Relaxed structures from a DFT study of an O vacancy near the interface of amorphous HfO2 on amorphous Al2O3

They can include metastable forms and reference structures, such as a clean host or a free molecule. Learned potentials proposed many of the starting structures, and made any amorphous part.

A reaction's end (Al52HHf40O157, charge +1), relaxed in r2SCAN:
250
Lattice="11 0 0 0 11 0 0 0 23.3476" pbc="T T T"
Al 3.32 7.159 0.007
O 0.766 4.514 0.146
Hf 0.062 6.552 0.23
Hf 1.205 9.5 0.337
Hf 4.703 2.296 0.439
O 2.431 0.166 0.54
O 9.681 3.08 0.51
O 3.766 5.451 0.524
O 7.135 7.258 0.62
Hf 8.181 1.845 0.804
Hf 4.534 9.988 0.965
O 10.079 8.233 1.143
Hf 8.088 8.936 1.086
O 1.757 7.6 1.159
O 4.436 7.826 1.315
O 8.611 10.982 1.476
O 7.494 4.967 1.573
O 0.998 1.929 1.682
Hf 5.37 5.815 1.834
O 6.335 9.821 1.793
O 4.419 1.158 2.015
O 5.078 3.758 1.956
O 10.208 5.65 2.015
Hf 0.089 3.766 2.14
O 0.913 9.833 2.362
O 7.081 1.766 2.624
O 3.467 9.933 2.653
Hf 2.359 0.714 2.756
O 1.666 4.386 3.038
Hf 2.906 7.989 3.034
Hf 10.689 8.291 3.137
O 8.465 9.017 3.162
Hf 8.444 5.248 3.31
O 3.922 6.277 3.309
Hf 7.414 10.89 3.348
O 9.559 3.471 3.524
O 6.613 6.447 3.489
Hf 5.29 2.631 3.656
O 1.209 7.134 3.687
O 3.477 1.831 4.139
O 9.425 6.94 4.186
O 7.104 3.965 4.345
O 8.979 0.547 4.49
O 1.267 0.835 4.455
O 4.509 4.224 4.607
Hf 2.598 5.173 4.584
Hf 7.468 7.919 4.716
O 6.369 9.749 4.704
O 3.195 8.52 4.93
Hf 8.406 2.503 5.043
O 10.788 9.128 4.966
O 6.459 1.559 5.152
Hf 10.771 0.075 5.483
O 1.904 3.527 5.58
Hf 5.712 5.548 5.632
O 7.744 6.055 5.778
O 5.757 7.585 5.845
Hf 4.642 9.285 5.937
O 1.308 6.057 6.045
O 4.174 0.264 6.067
Hf 2.62 1.633 6.091
O 10.047 5.066 6.134
Hf 10.495 7.175 6.087
O 10.294 2.058 6.188
O 8.587 8.602 6.208
O 3.801 5.891 6.428
O 1.417 0.018 6.851
O 8.107 3.149 6.916
O 4.355 2.803 7.001
Hf 0.644 4.146 7.025
Hf 5.668 1.232 7.138
O 0.891 8.21 7.316
O 9.899 10.589 7.431
O 7.736 0.789 7.494
O 6.264 4.975 7.511
Hf 8.412 5.092 7.481
Hf 2.545 6.976 7.596
Hf 7.907 9.804 7.574
O 3.679 8.71 7.74
O 5.855 10.103 7.682
O 1.603 2.441 7.843
O 9.577 6.914 7.866
Hf 9.432 1.781 8.071
O 10.075 3.798 8.425
O 1.498 5.391 8.419
Hf 0.651 9.932 8.367
Hf 4.916 3.967 8.635
O 3.85 0.792 8.654
O 6.022 2.282 8.927
O 4.198 5.865 9.291
Hf 4.258 9.903 9.287
O 0.012 0.805 9.384
O 8.325 9.185 9.375
O 8.361 5.465 9.545
Hf 2.216 1.666 9.612
O 3.182 3.533 9.681
O 2.149 10.291 9.774
Hf 9.402 7.304 9.866
O 2.379 7.397 9.924
O 10.985 8.654 9.934
O 8.884 2.164 10.001
Hf 2.208 5.252 10.277
O 5.792 10.833 10.429
Hf 9.598 4.053 10.516
O 0.81 3.812 10.557
O 5.635 3.92 10.775
Hf 4.621 7.053 10.804
Hf 5.633 1.818 10.88
O 10.525 6.043 11.007
Hf 7.267 9.595 11.088
O 3.733 1.499 11.248
Hf 10.166 0.884 11.3
O 3.698 8.975 11.332
Hf 1.44 8.914 11.38
O 8.376 7.868 11.517
O 1.287 1.45 11.587
O 8.185 0.316 11.763
O 8.26 4.401 12.044
Al 6.531 4.683 12.045
O 3.232 6.01 11.987
O 6.179 6.448 11.953
H 4.259 9.448 11.961
O 10.19 2.727 12.119
O 10.937 10.117 12.1
Al 0.899 3.192 12.224
Al 2.74 1.217 12.726
O 6.436 2.087 12.722
Al 10.742 6.263 12.77
O 1.103 7.457 12.818
Al 7.476 7.306 12.98
O 6.79 9.081 13.004
O 0.677 4.789 13.097
O 2.107 10.443 13.204
Al 8.088 1.335 13.348
O 2.261 2.911 13.364
O 4.239 0.596 13.641
O 9.066 6.315 13.553
Al 2.751 6.613 13.626
O 9.804 0.74 13.659
O 6.577 4.604 13.84
Al 0.311 10.678 13.877
Al 8.367 4.54 13.978
O 3.533 8.216 13.993
Al 5.594 1.535 14.214
O 8.612 2.805 14.301
Al 3.527 10.022 14.326
O 6.997 0.467 14.536
O 4.369 5.885 14.463
Al 1.521 4.098 14.681
O 6.74 7.29 14.733
Al 6.808 9.705 14.68
O 0.851 1.204 14.876
Al 10.206 2.121 14.907
Al 4.885 7.541 15.031
Al 5.378 4.622 15.117
O 1.951 5.85 15.072
O 10.809 9.629 15.203
O 10.819 3.817 15.322
O 5.153 9.498 15.319
O 5.195 2.818 15.374
O 8.211 9.167 15.611
O 8.408 5.202 15.79
O 3.028 10.818 15.807
Al 8.195 7.291 15.892
O 2.381 3.203 15.996
Al 2.158 1.356 16.059
O 9.971 7.073 16.199
O 9.632 1.202 16.31
Al 10.236 5.181 16.431
Al 9.305 10.404 16.354
Al 0.047 8.448 16.501
O 4.303 7.348 16.691
Al 2.266 6.26 16.817
O 5.84 4.886 16.87
Al 4.335 10.316 17.021
Al 5.493 2.419 17.148
O 1.62 7.927 17.145
O 5.282 0.748 17.277
O 7.24 2.846 17.347
Al 7.629 4.651 17.325
O 0.717 5.502 17.346
O 7.35 7.176 17.484
Al 8.501 1.647 17.558
O 10.34 9.691 17.628
O 8.004 10.967 17.604
O 2.472 1.558 17.76
Al 2.53 3.398 17.791
Al 5.609 7.637 17.824
O 9.578 4.37 17.924
O 3.189 5.184 17.903
O 5.525 9.356 18.046
O 2.956 10.077 18.213
O 4.402 3.172 18.414
Al 4.903 4.988 18.454
Al 2.115 8.659 18.685
Al 6.891 10.239 18.718
O 1.161 3.551 18.953
Al 0.148 5.055 19.029
O 9.126 2.049 19.127
O 7.613 5.123 19.063
O 5.325 6.589 19.18
Al 10.693 10.379 19.232
Al 2.682 0.513 19.263
Al 8.012 6.964 19.27
O 9.738 6.859 19.492
O 7.666 8.851 19.517
O 0.853 0.636 19.561
Al 8.818 3.837 19.581
O 0.676 8.988 19.669
O 3.067 7.924 19.939
O 1.126 6.259 19.953
O 6.711 0.433 20.091
Al 0.998 2.312 20.202
O 2.751 1.999 20.295
O 5.364 4.441 20.269
Al 3.984 3.214 20.387
Al 0.007 7.555 20.449
O 9.45 10.781 20.39
Al 8.272 1.284 20.535
O 10.267 4.229 20.541
O 3.79 10.653 20.542
Al 2.697 6.314 20.77
O 7.846 3.048 20.867
Al 5.729 6.094 20.986
O 7.28 6.972 21.011
O 2.993 4.538 21.117
Al 3.989 8.897 21.138
Al 7.26 8.713 21.227
Al 5.293 0.319 21.257
O 5.078 2.248 21.417
O 5.675 9.379 21.546
Al 6.391 3.497 21.646
O 4.332 6.975 21.715
O 0.485 2.418 21.914
Al 9.555 10.632 22.136
O 0.074 8.089 22.158
O 8.487 1.015 22.312
Al 10.383 3.873 22.347
O 6.387 5.104 22.421
O 1.948 6.352 22.419
O 8.406 9.31 22.44
O 9.454 5.543 22.716
O 3.124 8.972 22.775
Al 2.517 4.567 22.893
O 0.091 10.958 22.891
O 5.185 0.405 23.038
O 2.835 2.804 23.231
Al 1.359 1.555 23.284
O 6.633 2.731 23.302
Al 7.786 5.735 23.316

A reaction's end (Al52HHf40O157, charge +1), relaxed in r2SCAN:
250
Lattice="11 0 0 0 11 0 0 0 23.3476" pbc="T T T"
Al 3.311 7.165 0.018
O 0.763 4.519 0.148
Hf 0.053 6.555 0.239
Hf 1.198 9.501 0.343
Hf 4.7 2.296 0.437
O 2.425 0.166 0.546
O 9.681 3.079 0.508
O 3.758 5.457 0.528
O 7.122 7.264 0.623
Hf 8.178 1.844 0.812
Hf 4.516 9.993 0.976
Hf 8.073 8.945 1.095
O 1.749 7.603 1.167
O 10.06 8.231 1.151
O 4.425 7.833 1.326
O 8.601 10.983 1.484
O 7.484 4.973 1.574
O 0.994 1.934 1.682
Hf 5.358 5.824 1.842
O 6.319 9.831 1.8
O 4.41 1.159 2.016
O 5.067 3.762 1.951
O 10.194 5.646 2.016
Hf 0.077 3.767 2.141
O 0.89 9.842 2.365
O 7.066 1.768 2.62
O 3.447 9.934 2.667
Hf 2.347 0.719 2.761
O 1.653 4.396 3.036
Hf 2.885 7.995 3.061
Hf 10.661 8.316 3.147
O 8.442 9.024 3.175
Hf 8.432 5.253 3.31
O 3.9 6.28 3.313
Hf 7.38 10.892 3.366
O 9.543 3.471 3.521
O 6.602 6.448 3.492
Hf 5.275 2.628 3.645
O 1.173 7.157 3.703
O 3.462 1.835 4.137
O 9.406 6.946 4.192
O 7.087 3.967 4.342
O 8.96 0.554 4.484
O 1.25 0.842 4.454
O 4.498 4.221 4.601
Hf 2.594 5.155 4.589
Hf 7.447 7.918 4.732
O 6.34 9.736 4.716
Hf 8.387 2.508 5.038
O 3.174 8.506 4.963
O 10.758 9.136 4.985
O 6.445 1.546 5.13
Hf 10.748 0.088 5.479
O 1.887 3.511 5.574
Hf 5.704 5.531 5.643
O 7.723 6.048 5.79
O 5.732 7.566 5.848
O 4.159 0.247 6.04
O 1.298 6.035 6.05
Hf 4.623 9.264 5.984
Hf 2.61 1.622 6.095
O 10.022 5.064 6.123
Hf 10.507 7.166 6.079
O 10.27 2.073 6.19
O 8.552 8.594 6.236
O 3.787 5.869 6.426
O 1.393 0.015 6.84
O 8.07 3.155 6.908
O 4.339 2.811 6.996
Hf 0.609 4.126 7.006
Hf 5.643 1.227 7.115
O 0.898 8.19 7.328
O 9.873 10.596 7.415
O 7.711 0.789 7.482
O 6.241 4.979 7.539
Hf 8.391 5.091 7.491
Hf 2.55 6.927 7.619
Hf 7.884 9.803 7.598
O 5.84 10.102 7.664
O 1.566 2.432 7.831
O 3.687 8.666 7.832
O 9.583 6.899 7.863
Hf 9.396 1.781 8.072
Hf 0.617 9.925 8.349
O 10.039 3.797 8.418
O 1.455 5.357 8.424
O 3.8 0.792 8.583
Hf 4.88 3.979 8.657
O 5.984 2.266 8.905
O 4.083 5.892 9.247
Hf 4.239 9.966 9.34
O 10.941 0.806 9.381
O 8.365 9.2 9.401
Hf 2.182 1.656 9.586
O 8.354 5.472 9.565
O 3.146 3.522 9.701
O 2.092 10.346 9.729
Hf 9.457 7.306 9.845
O -0.001 8.665 9.941
O 8.816 2.182 9.993
O 2.28 7.317 9.996
Hf 2.125 5.201 10.295
O 5.878 10.825 10.322
O 0.753 3.737 10.529
Hf 9.57 4.031 10.515
O 5.646 3.884 10.734
Hf 5.697 1.767 10.836
Hf 4.356 7.172 10.78
O 10.573 6.023 10.984
H 6.791 6.452 11.07
Hf 7.251 9.536 11.083
O 3.781 1.432 11.17
O 3.66 9.01 11.177
Hf 10.132 0.839 11.295
Hf 1.513 8.943 11.365
O 8.329 7.765 11.467
O 1.299 1.424 11.557
O 8.105 0.387 11.773
O 6.266 6.299 11.89
O 3.286 5.934 12.01
O 10.175 2.673 12.122
O 8.272 4.37 12.079
O 10.936 10.12 12.111
Al 0.888 3.133 12.207
Al 6.518 4.376 12.158
Al 2.779 1.197 12.661
O 6.41 2.309 12.719
Al 10.804 6.254 12.744
O 1.157 7.445 12.804
O 0.71 4.757 13.049
Al 7.566 7.28 13.04
O 6.931 9.049 13.034
O 2.131 10.449 13.171
Al 8.117 1.386 13.344
O 2.279 2.881 13.325
O 9.138 6.309 13.547
O 4.275 0.645 13.599
Al 2.786 6.611 13.627
O 9.79 0.724 13.687
O 6.626 4.653 13.915
Al 0.325 10.682 13.871
Al 8.419 4.564 14.014
O 3.573 8.211 13.958
Al 5.586 1.617 14.194
Al 3.589 10.027 14.232
O 8.633 2.822 14.325
O 6.977 0.53 14.47
O 4.405 5.906 14.466
Al 1.546 4.082 14.649
O 6.786 7.26 14.746
Al 6.851 9.766 14.66
O 0.86 1.206 14.866
Al 10.225 2.121 14.917
Al 4.922 7.571 15.02
O 1.971 5.836 15.053
Al 5.406 4.666 15.165
O 10.83 9.642 15.21
O 10.838 3.833 15.3
O 5.2 9.506 15.266
O 5.203 2.863 15.389
O 8.219 9.205 15.627
O 3.071 10.809 15.743
O 8.446 5.213 15.811
Al 8.211 7.332 15.932
Al 2.192 1.342 16.024
O 2.399 3.194 15.97
O 9.984 7.095 16.21
O 9.66 1.222 16.332
Al 10.254 5.189 16.432
Al 9.337 10.424 16.365
Al 0.07 8.462 16.504
O 4.333 7.379 16.678
Al 2.274 6.257 16.8
O 5.875 4.919 16.899
Al 4.35 10.317 16.985
O 1.64 7.925 17.139
O 5.297 0.752 17.239
Al 5.511 2.423 17.151
Al 7.659 4.662 17.343
O 0.733 5.506 17.341
O 7.256 2.858 17.354
O 7.367 7.197 17.508
Al 8.521 1.664 17.574
O 10.36 9.698 17.636
O 8.025 10.985 17.614
O 2.493 1.55 17.731
Al 2.548 3.39 17.767
Al 5.622 7.65 17.831
O 9.599 4.375 17.933
O 3.21 5.182 17.87
O 5.545 9.373 18.026
O 2.971 10.08 18.184
O 4.416 3.175 18.407
Al 4.914 4.996 18.46
Al 2.135 8.663 18.678
Al 6.905 10.251 18.719
O 1.184 3.55 18.939
Al 0.174 5.053 19.027
O 9.14 2.064 19.143
O 7.638 5.137 19.078
Al 2.696 0.515 19.242
O 5.328 6.6 19.185
Al 10.708 10.382 19.242
Al 8.025 6.979 19.289
O 0.868 0.643 19.547
O 9.748 6.884 19.505
O 7.67 8.865 19.529
Al 8.837 3.851 19.598
O 0.7 8.995 19.672
O 1.141 6.267 19.946
O 3.081 7.93 19.936
O 6.716 0.446 20.09
Al 1.013 2.316 20.197
O 2.766 2.001 20.277
O 5.371 4.447 20.264
Al 3.991 3.22 20.385
O 9.463 10.789 20.396
Al 8.279 1.292 20.543
O 10.292 4.241 20.543
Al 0.026 7.564 20.455
O 3.794 10.655 20.529
Al 2.706 6.322 20.778
O 7.863 3.061 20.883
Al 5.73 6.101 20.991
O 7.28 6.982 21.02
O 2.998 4.543 21.118
Al 3.989 8.903 21.142
Al 7.258 8.722 21.237
Al 5.293 0.323 21.256
O 5.084 2.254 21.416
O 5.674 9.388 21.545
Al 6.398 3.5 21.652
O 4.331 6.98 21.721
O 0.491 2.419 21.908
Al 9.554 10.634 22.144
O 0.078 8.1 22.166
O 8.482 1.014 22.318
Al 10.386 3.876 22.35
O 6.385 5.107 22.421
O 1.944 6.357 22.42
O 8.403 9.315 22.449
O 9.449 5.546 22.718
O 3.118 8.976 22.777
Al 2.514 4.572 22.895
O 0.089 10.965 22.898
O 5.167 0.404 23.036
O 2.833 2.807 23.228
Al 1.355 1.556 23.286
O 6.63 2.731 23.305
Al 7.78 5.742 23.32

A reaction's end (Al52HHf40O157, charge +1), relaxed in r2SCAN:
250
Lattice="11 0 0 0 11 0 0 0 23.3476" pbc="T T T"
Al 3.317 7.164 0.018
O 0.763 4.517 0.149
Hf 0.057 6.555 0.239
Hf 1.204 9.504 0.34
Hf 4.703 2.296 0.438
O 2.429 0.17 0.54
O 9.68 3.079 0.51
O 3.762 5.457 0.535
O 7.121 7.263 0.622
Hf 8.18 1.843 0.808
Hf 4.525 9.992 0.973
Hf 8.076 8.941 1.094
O 1.75 7.608 1.173
O 10.062 8.23 1.155
O 4.429 7.83 1.329
O 8.6 10.981 1.485
O 7.487 4.979 1.578
O 0.997 1.936 1.681
Hf 5.369 5.823 1.841
O 6.321 9.823 1.814
O 4.413 1.159 2.016
O 5.074 3.762 1.957
O 10.2 5.648 2.019
Hf 0.082 3.77 2.143
O 0.893 9.855 2.36
O 7.077 1.768 2.634
O 3.45 9.936 2.658
Hf 2.351 0.719 2.756
O 1.657 4.403 3.04
Hf 2.904 7.996 3.062
Hf 10.678 8.319 3.145
O 8.451 9.027 3.176
Hf 8.442 5.259 3.314
O 3.918 6.283 3.327
Hf 7.394 10.89 3.367
O 9.549 3.475 3.526
O 6.608 6.459 3.495
Hf 5.284 2.633 3.654
O 1.195 7.165 3.709
O 3.478 1.821 4.145
O 9.422 6.952 4.19
O 7.092 3.974 4.343
O 1.252 0.854 4.449
O 8.962 0.556 4.502
O 4.502 4.222 4.614
Hf 2.598 5.166 4.592
Hf 7.464 7.923 4.734
O 6.371 9.756 4.756
Hf 8.389 2.514 5.042
O 3.208 8.528 4.96
O 10.778 9.148 4.979
O 6.442 1.57 5.16
Hf 10.763 0.096 5.484
O 1.896 3.517 5.567
Hf 5.71 5.545 5.639
O 7.736 6.053 5.777
O 5.753 7.58 5.868
Hf 4.639 9.274 6.007
O 4.17 0.258 6.091
Hf 2.614 1.63 6.091
O 10.038 5.076 6.121
O 1.314 6.048 6.052
Hf 10.516 7.178 6.085
O 10.285 2.081 6.192
O 8.589 8.595 6.225
O 3.803 5.872 6.458
O 1.406 0.021 6.838
O 8.089 3.166 6.912
O 4.337 2.818 7.011
Hf 0.62 4.129 7.001
Hf 5.651 1.25 7.15
O 0.913 8.207 7.326
O 9.886 10.612 7.436
O 7.717 0.812 7.498
O 6.256 4.997 7.531
Hf 8.409 5.105 7.485
Hf 2.548 6.942 7.641
Hf 7.903 9.826 7.563
O 5.855 10.108 7.721
O 1.592 2.44 7.831
O 3.7 8.681 7.848
O 9.599 6.912 7.867
Hf 9.409 1.797 8.076
O 10.051 3.805 8.421
O 1.476 5.346 8.409
Hf 0.637 9.933 8.361
Hf 4.874 4.018 8.638
O 3.824 0.802 8.659
O 5.989 2.322 8.931
O 4.11 5.922 9.293
O 0.007 0.837 9.373
O 8.278 9.169 9.359
Hf 4.237 9.974 9.363
O 8.356 5.484 9.545
Hf 2.181 1.694 9.612
O 3.155 3.543 9.694
O 2.116 10.332 9.756
Hf 9.424 7.319 9.861
O 10.964 8.698 9.933
O 8.856 2.162 10.005
O 2.212 7.317 9.981
H 5.769 8.415 9.974
Hf 2.113 5.233 10.294
O 5.844 10.846 10.434
O 0.763 3.75 10.541
Hf 9.564 4.045 10.515
O 5.601 3.952 10.788
Hf 5.617 1.856 10.875
Hf 4.449 7.098 10.891
O 10.547 6.033 10.991
Hf 7.324 9.666 11.132
O 3.728 1.489 11.229
O 3.724 8.953 11.173
Hf 10.221 0.871 11.294
Hf 1.521 8.912 11.356
O 8.376 7.882 11.504
O 1.286 1.452 11.596
O 8.259 0.282 11.773
O 8.233 4.426 12.03
Al 6.505 4.755 12.029
O 3.218 5.94 12.013
O 6.134 6.516 11.957
O 10.163 2.714 12.13
O 10.97 10.122 12.1
Al 0.874 3.181 12.234
Al 2.755 1.215 12.723
O 6.48 2.059 12.695
Al 10.751 6.274 12.76
O 1.121 7.454 12.82
Al 7.476 7.319 12.972
O 6.821 9.097 13.001
O 0.676 4.788 13.079
O 2.136 10.442 13.175
Al 8.126 1.348 13.355
O 2.258 2.915 13.351
O 9.071 6.321 13.536
O 4.249 0.642 13.647
Al 2.735 6.608 13.642
O 9.821 0.736 13.679
O 6.57 4.617 13.822
Al 0.337 10.668 13.872
Al 8.36 4.548 13.965
O 3.545 8.197 13.964
Al 5.624 1.544 14.204
O 8.627 2.818 14.306
Al 3.574 10.014 14.252
O 7.025 0.472 14.531
O 4.363 5.877 14.471
Al 1.537 4.085 14.678
O 6.751 7.294 14.723
Al 6.828 9.712 14.679
O 0.874 1.199 14.867
Al 10.226 2.118 14.916
Al 4.891 7.54 15.016
Al 5.385 4.626 15.116
O 1.943 5.838 15.077
O 10.825 9.628 15.204
O 10.841 3.811 15.324
O 5.169 9.493 15.284
O 5.227 2.825 15.365
O 8.226 9.168 15.61
O 8.414 5.202 15.781
O 3.042 10.782 15.765
Al 8.205 7.291 15.887
Al 2.192 1.332 16.039
O 2.409 3.189 15.985
O 9.981 7.069 16.192
O 9.652 1.205 16.32
Al 10.243 5.177 16.426
Al 9.322 10.406 16.351
Al 0.057 8.445 16.499
O 4.315 7.357 16.68
Al 2.265 6.252 16.82
O 5.851 4.891 16.868
Al 4.338 10.303 16.99
Al 5.504 2.414 17.139
O 1.626 7.918 17.148
O 5.279 0.743 17.24
O 7.248 2.845 17.349
Al 7.639 4.652 17.322
O 0.718 5.498 17.351
O 7.362 7.174 17.481
Al 8.512 1.649 17.561
O 10.347 9.686 17.629
O 8.014 10.969 17.603
O 2.482 1.543 17.745
Al 2.541 3.383 17.781
Al 5.619 7.636 17.815
O 9.577 4.367 17.918
O 3.195 5.177 17.897
O 5.538 9.358 18.024
O 2.967 10.07 18.201
O 4.412 3.166 18.406
Al 4.91 4.986 18.449
Al 2.123 8.657 18.683
Al 6.898 10.238 18.712
O 1.168 3.543 18.946
Al 0.157 5.048 19.031
O 9.132 2.049 19.132
O 7.617 5.124 19.063
O 5.33 6.591 19.175
Al 10.698 10.374 19.233
Al 2.691 0.506 19.252
Al 8.015 6.964 19.27
O 9.739 6.865 19.498
O 7.666 8.85 19.518
O 0.861 0.63 19.556
Al 8.82 3.837 19.581
O 0.684 8.985 19.672
O 3.07 7.922 19.942
O 1.127 6.255 19.96
O 6.712 0.433 20.087
Al 1.005 2.305 20.198
O 2.76 1.996 20.283
O 5.364 4.441 20.266
Al 3.987 3.215 20.386
O 9.454 10.779 20.392
Al 8.273 1.282 20.536
O 10.268 4.231 20.539
Al 0.011 7.554 20.453
O 3.792 10.65 20.54
Al 2.698 6.314 20.778
O 7.848 3.047 20.869
Al 5.728 6.095 20.984
O 7.281 6.972 21.013
O 2.995 4.538 21.124
Al 3.99 8.895 21.141
Al 7.26 8.712 21.229
Al 5.295 0.316 21.257
O 5.079 2.249 21.421
O 5.676 9.38 21.547
Al 6.393 3.497 21.647
O 4.333 6.975 21.72
O 0.489 2.42 21.91
Al 9.554 10.629 22.138
O 0.072 8.093 22.165
O 8.485 1.012 22.315
Al 10.382 3.875 22.347
O 6.385 5.103 22.42
O 1.947 6.357 22.427
O 8.401 9.31 22.447
O 9.451 5.546 22.721
O 3.124 8.974 22.781
Al 2.516 4.571 22.899
O 0.088 10.961 22.894
O 5.183 0.402 23.04
O 2.835 2.808 23.234
Al 1.358 1.56 23.284
O 6.634 2.732 23.306
Al 7.78 5.741 23.317
